Relaxed crystal structures

Na3Nb4O8 (P-6m2), relaxed in r2SCAN:
{"group": "P-6m2", "cell": {"a": 5.904, "c": 5.826}, "sites": [["Na", "3k", 0.4996, 0.5004, 0.5], ["Nb", "1e", "2/3", "1/3", 0], ["Nb", "3j", 0.1653, 0.8347, 0], ["O", "2h", "1/3", "2/3", 0.2193], ["O", "6n", 0.8313, 0.1687, 0.2148]]}

Na3Nb5O10 (Amm2), relaxed in r2SCAN:
{"group": "Amm2", "cell": {"a": 5.972, "b": 14.707, "c": 5.103}, "sites": [["Na", "2b", 0.5, 0, 0.345], ["Na", "4e", 0.5, 0.1869, 0.9638], ["Nb", "2a", 0, 0, 0.3116], ["Nb", "4d", 0, 0.1984, 0.3214], ["Nb", "4d", 0, 0.4014, 0.3118], ["O", "4c", 0.205, 0, 0.6445], ["O", "8f", 0.2085, 0.2023, 0.6519], ["O", "8f", 0.2084, 0.3995, 0.6482]]}

Na3Nb5O10 (Amm2), relaxed in r2SCAN:
{"group": "Amm2", "cell": {"a": 5.879, "b": 14.782, "c": 5.101}, "sites": [["Na", "2b", 0.5, 0, 0], ["Na", "4e", 0.5, 0.1988, -0.0057], ["Nb", "2a", 0, 0, 0.337], ["Nb", "4d", 0, 0.1969, 0.3291], ["Nb", "4d", 0, 0.3975, 0.3202], ["O", "4c", 0.2063, 0, 0.6703], ["O", "8f", 0.2123, 0.2025, 0.6631], ["O", "8f", 0.211, 0.4009, 0.6538]]}

Na3Nb5O10 (C2), relaxed in r2SCAN:
{"group": "C2", "cell": {"a": 14.712, "b": 5.103, "c": 6.651, "beta": 116.23}, "sites": [["Na", "2a", 0, 0.345, 0], ["Na", "4c", 0.186, 0.9613, 0.0008], ["Nb", "2b", 0, 0.8063, 0.5], ["Nb", "4c", 0.1004, 0.3116, 0.5063], ["Nb", "4c", 0.2998, 0.3122, 0.4996], ["O", "4c", 0.0608, 0.6412, 0.2997], ["O", "4c", 0.2583, 0.6447, 0.2887], ["O", "4c", 0.4599, 0.6434, 0.2915], ["O", "4c", 0.6577, 0.6465, 0.2942], ["O", "4c", 0.8557, 0.6465, 0.287]]}

K3Nb5O10 (C2), relaxed in r2SCAN:
{"group": "C2", "cell": {"a": 14.782, "b": 5.135, "c": 7.286, "beta": 113.85}, "sites": [["K", "2a", 0, 0.375, 0], ["K", "4c", 0.1824, 0.9715, 0.0008], ["Nb", "2b", 0, 0.8242, 0.5], ["Nb", "4c", 0.1006, 0.327, 0.5052], ["Nb", "4c", 0.2995, 0.3261, 0.4987], ["O", "4c", 0.0648, 0.6599, 0.3208], ["O", "4c", 0.2623, 0.6573, 0.3117], ["O", "4c", 0.4649, 0.6602, 0.3149], ["O", "4c", 0.662, 0.661, 0.3175], ["O", "4c", 0.8617, 0.6593, 0.3102]]}
